Relaxed structures: P-3m1 MgO2H2(0001) on R-3m NaScO2(0001)

2 cells of MgO2H2(0001) on 2 of NaScO2(0001), with [11-20] along [11-20]; the film is strained by +1.1% and +1.1% in the plane and −0.2% along its normal. The learned potential PET-MAD placed the film on the substrate, for up to three pairs of terminations. DFT then relaxed up to 6 Å on each side of the interface, with the rest of the substrate held and the rest of the film rigid, and the same atoms of each slab alone.

The interface (16 H, 8 Mg, 8 Na, 32 O and 8 Sc atoms), relaxed in r2SCAN+rVV10:
72
Lattice="-1.5775 2.7323 0 -4.7325 -2.7323 0 0 0 53.76" pbc="T T F"
Na -4.786 0.876 7.271
O -3.195 -0.024 8.573
O -4.701 -2.714 8.67
Sc -1.555 -0.897 9.635
Sc -4.748 -0.918 9.759
O -4.713 0.921 10.821
O -1.597 0.898 10.796
Na -3.146 0.003 12.346
Na -1.586 2.727 12.365
O -4.732 -0.911 13.933
O -1.577 -0.911 13.933
Sc -3.155 -1.821 15.043
Sc -1.577 0.911 15.043
O -3.155 0 16.153
O 0 0 16.153
Na -4.732 -0.911 17.72
Na -1.577 -0.911 17.72
O -3.155 -1.821 19.287
O -1.577 0.911 19.287
Sc -3.155 0 20.397
Sc 0 0 20.397
O -4.732 -0.911 21.506
O -1.577 -0.911 21.506
Na -3.163 -1.826 23.092
Na -1.575 0.913 23.075
O -3.169 -0.008 24.648
O -4.728 -2.73 24.658
Sc -1.568 -0.905 25.717
Sc -4.758 -0.925 25.798
O -1.597 0.9 26.822
O -3.146 -1.816 26.87
Na -3.116 0.023 28.206
H -1.352 1.042 28.735
H -3.497 -2.018 28.764
O -3.208 -1.851 29.688
O -1.566 0.919 29.688
Mg -1.554 -0.896 30.722
Mg -4.761 -0.926 30.785
O -3.152 0.003 31.734
O -0.015 -0.008 31.821
H -3.136 0.01 32.696
H -0.039 -0.019 32.782
H -3.174 -1.833 33.354
H -1.58 0.913 33.355
O -3.165 -1.825 34.316
O -1.588 0.907 34.316
Mg -4.743 -0.915 35.346
Mg -1.588 -0.915 35.346
O -3.165 -0.005 36.375
O -0.01 -0.005 36.375
H -3.163 -0.006 37.34
H -1.586 2.726 37.34
H -3.166 -1.827 37.916
H -1.589 0.905 37.916
O -3.165 -1.825 38.881
O -1.588 0.907 38.881
Mg -4.743 -0.915 39.912
Mg -1.588 -0.915 39.912
O -3.165 -0.005 40.941
O -0.01 -0.005 40.941
H -3.163 -0.006 41.906
H -1.586 2.726 41.906
H -3.167 -1.827 42.531
H -1.589 0.906 42.531
O -3.167 -1.825 43.49
O -1.589 0.907 43.49
Mg -4.744 -0.913 44.529
Mg -1.589 -0.913 44.529
O -3.167 -0.003 45.543
O -0.012 -0.003 45.543
H -3.162 -0.01 46.498
H -1.585 2.723 46.498

The strained slab of P-3m1 MgO2H2(0001) alone (16 H, 8 Mg and 16 O atoms), relaxed in r2SCAN+rVV10:
40
Lattice="-1.5775 2.7323 0 -4.7325 -2.7323 0 0 0 32" pbc="T T F"
H -4.742 0.902 7.127
H -1.587 0.903 7.127
O -4.743 0.904 8.084
O -1.588 0.904 8.084
Mg -4.743 -0.917 9.107
Mg -3.165 1.815 9.107
O -3.165 -0.006 10.142
O -1.588 2.726 10.142
H -3.164 -0.008 11.103
H -0.01 -0.006 11.103
H -4.742 0.902 11.726
H -1.588 0.904 11.726
O -4.742 0.903 12.687
O -1.587 0.903 12.687
Mg -4.742 -0.919 13.717
Mg -3.164 1.813 13.717
O -3.164 -0.009 14.746
O -1.586 2.724 14.746
H -3.163 -0.01 15.711
H -1.585 2.722 15.711
H -4.743 0.901 16.287
H -1.588 0.901 16.287
O -4.742 0.903 17.252
O -1.587 0.903 17.252
Mg -4.742 -0.919 18.283
Mg -3.164 1.813 18.283
O -3.164 -0.009 19.311
O -1.586 2.724 19.311
H -3.163 -0.01 20.277
H -1.585 2.722 20.277
H -4.744 0.902 20.902
H -1.588 0.902 20.902
O -4.744 0.904 21.861
O -1.589 0.904 21.861
Mg -4.744 -0.917 22.899
Mg -1.589 -0.917 22.899
O -3.167 -0.007 23.914
O -0.012 -0.007 23.914
H -3.161 -0.013 24.869
H -1.584 2.719 24.869
